Relaxed surfaces of Hf2AlC (P63/mmc)

Miller indices refer to the conventional cell with roughly a = 3.3 Å, c = 14.4 Å. A slab's termination, or an adsorbate's site, needn't be the most stable one. Unless it was free, the lattice is the bulk crystal's, which may come from another functional.

A (0001) slab with O added as an adsorbate (Al8C8Hf16O), relaxed in r2SCAN with the first 16 atoms held:
33
Lattice="6.528 0 0 -3.264 5.6534 0 0 0 27.0059" pbc="T T F"
Al 1.632 0.942 6.302
Al 4.896 0.942 6.302
Al 0 3.769 6.302
Al 3.264 3.769 6.302
Hf 0 1.884 8.564
Hf 3.264 1.884 8.564
Hf -1.632 4.711 8.564
Hf 1.632 4.711 8.564
C 0 0 9.836
C 3.264 0 9.836
C -1.632 2.827 9.836
C 1.632 2.827 9.836
Hf 1.632 0.942 11.084
Hf 4.896 0.942 11.084
Hf 0 3.769 11.084
Hf 3.264 3.769 11.084
Al -0.027 1.905 13.411
Al 3.3 1.905 13.411
Al -1.628 4.677 13.411
Al 1.636 4.714 13.422
Hf 1.64 0.947 15.689
Hf 4.904 0.962 15.746
Hf -0.005 3.766 15.746
Hf 3.285 3.766 15.746
C 0.018 0.011 16.981
C 3.262 0.011 16.981
C -1.624 2.832 17.01
C 1.64 2.82 16.981
Hf 1.641 4.716 18.21
Hf 0.058 1.861 18.313
Hf 3.223 1.861 18.313
Hf -1.623 4.773 18.313
O 1.641 0.947 19.348

A (0001) slab with O added as an adsorbate (Al8C8Hf16O), relaxed in r2SCAN with the first 16 atoms held:
33
Lattice="6.528 0 0 -3.264 5.6534 0 0 0 27.0059" pbc="T T F"
Al 1.632 0.942 6.302
Al 4.896 0.942 6.302
Al 0 3.769 6.302
Al 3.264 3.769 6.302
Hf 0 1.884 8.564
Hf 3.264 1.884 8.564
Hf -1.632 4.711 8.564
Hf 1.632 4.711 8.564
C 0 0 9.836
C 3.264 0 9.836
C -1.632 2.827 9.836
C 1.632 2.827 9.836
Hf 1.632 0.942 11.084
Hf 4.896 0.942 11.084
Hf 0 3.769 11.084
Hf 3.264 3.769 11.084
Al 3.264 1.884 13.395
Al 0 1.982 13.426
Al -1.547 4.662 13.426
Al 1.547 4.662 13.426
Hf 1.638 0.946 15.735
Hf 4.89 0.946 15.735
Hf 3.264 3.762 15.735
Hf 0 3.769 15.836
C 0 0 16.852
C 3.264 0.016 17.019
C 1.646 2.819 17.019
C 4.882 2.819 17.019
Hf 3.264 1.884 18.202
Hf 0 1.799 18.342
Hf -1.706 4.754 18.342
Hf 1.706 4.754 18.342
O 0 0 19.439
